Relaxed structures from a DFT study of Mg on Si's site in SiO2 (P3221)

They can include metastable forms and reference structures, such as a clean host or a free molecule. Learned potentials proposed many of the starting structures, and made any amorphous part.

A periodic cell (MgO96Si47, charge -2), relaxed in HSEsol:
144
Lattice="-12.3311 4.2716 0 -2.4662 -12.8149 0 7.3987 4.2716 10.8366" pbc="T T T"
Si -6.095 -10.499 0.04
Si -3.664 -6.295 0.005
O -4.573 -10.433 0.624
O -7.148 -5.962 0.622
O -12.011 -5.965 0.657
O -2.231 -6.025 0.688
O -9.641 -1.752 0.698
O -4.689 -1.829 0.655
O -7.088 2.384 0.686
O -12.059 2.482 0.656
O -2.104 -11.08 1.149
O -4.694 -6.747 1.146
O -12.098 -2.506 1.113
O -7.169 -2.502 1.128
O -2.201 -2.499 1.127
O -9.581 1.726 1.085
O -4.566 1.664 1.223
O -9.535 -6.586 1.288
Si -3.573 -10.866 1.773
Si -6.16 -6.484 1.76
Si -1.189 -6.507 1.811
Si -11.017 -6.431 1.836
Si -3.642 -2.26 1.794
Si -8.596 -2.246 1.818
Si -10.999 2.01 1.778
Si -6.019 1.964 1.812
O -11.546 -7.823 2.438
O -1.689 -7.872 2.491
O -6.648 -7.821 2.499
O -9.117 -3.586 2.526
O -4.115 -3.626 2.486
O 0.809 -3.6 2.496
O -6.527 0.608 2.522
O -1.601 0.585 2.467
O -3.5 -9.731 2.912
O -1.064 -5.36 2.928
O -6.038 -5.343 2.907
O -8.448 -1.11 2.949
O -3.547 -1.111 2.914
O 1.458 -1.107 2.893
O -5.978 3.133 2.93
O -11.032 -5.329 3.013
Si -2.622 -8.581 3.596
Si -7.545 -8.541 3.609
Si -5.062 -4.287 3.606
Si -0.131 -4.254 3.633
Si -7.498 -0.011 3.634
Si -2.593 -0.006 3.584
Si -9.963 4.295 3.58
Si -10.044 -4.244 3.666
O -3.635 -7.514 4.234
O -3.518 1.138 4.233
O -8.497 -7.467 4.339
O -5.942 -3.151 4.323
O -1.065 -3.134 4.301
O -8.418 1.135 4.273
O 1.421 1.1 4.303
O -10.956 -3.138 4.367
O -1.687 -9.222 4.736
O -4.136 -4.992 4.71
O -1.698 -0.644 4.745
O -4.124 3.622 4.737
O -8.963 3.657 4.662
O -9.084 -4.944 4.755
O 0.79 -4.93 4.751
O -6.601 -0.674 4.796
Si -3.638 -6.37 5.371
Si -8.585 -6.304 5.443
Si -1.124 -1.98 5.434
Si -3.618 2.248 5.393
Si 1.294 2.242 5.432
Si -8.511 2.297 5.387
Si 1.253 -6.268 5.507
Si -6.072 -2.032 5.472
O -2.169 -6.209 5.95
O 0.333 -1.648 5.996
O -7.144 -6.045 6.107
O -9.604 -1.766 6.114
O -7.062 2.527 6.053
O -2.183 2.475 6.074
O 2.726 2.513 6.106
O -4.654 -1.76 6.169
O -4.67 -6.799 6.532
O 2.796 -2.379 6.524
O -4.638 1.758 6.54
O 0.24 -6.777 6.628
O -7.138 -2.535 6.567
O -2.159 -2.422 6.58
O 0.264 1.751 6.565
O -7.145 6.06 6.596
Si -6.084 -6.514 7.225
Si -8.575 -2.258 7.239
Si 1.295 -2.311 7.152
Si -6.071 2.026 7.214
Si -1.182 1.967 7.232
Si -1.262 -6.627 7.25
Si -3.576 -2.222 7.293
Si 3.742 2.037 7.26
O 0.793 -3.702 7.594
O -1.748 -8.13 7.705
O 3.248 -7.894 7.912
O -4.076 -3.622 7.896
O -1.694 0.591 7.877
O -6.599 0.673 7.895
O 3.23 0.665 7.905
O -4.122 4.941 7.916
O -5.948 -5.376 8.35
O 1.393 -1.173 8.326
O 3.902 -5.401 8.368
O -3.553 -1.095 8.444
O -1.131 3.049 8.419
O -5.968 3.16 8.355
O 3.847 3.164 8.4
O -1.428 -5.674 8.455
Si -4.981 -4.285 9.037
Mg -0.317 -4.26 9.024
Si 2.288 -0.052 9.004
Si -7.52 0 9.037
Si -0.138 4.197 8.969
Si -5.075 4.303 9.04
Si 2.293 -8.5 9.064
Si -2.625 0.054 9.085
O -1.388 -2.826 9.616
O -3.584 1.249 9.61
O 1.371 -7.382 9.714
O -5.91 -3.159 9.713
O 3.888 -3.162 9.722
O 1.351 1.058 9.7
O -1.051 5.324 9.663
O -6.029 5.431 9.667
O 3.252 -0.663 10.145
O 0.808 3.575 10.12
O -4.09 -4.973 10.175
O -6.58 -0.663 10.162
O 5.713 3.648 10.189
O -4.183 3.692 10.231
O 0.798 -4.838 10.44
O -1.764 -0.385 10.365
Si -6.038 -2.017 10.834
Si -1.242 -1.875 10.824
Si 1.27 2.208 10.816
Si -3.666 2.291 10.831
Si 6.223 2.273 10.83
Si -1.102 6.459 10.8
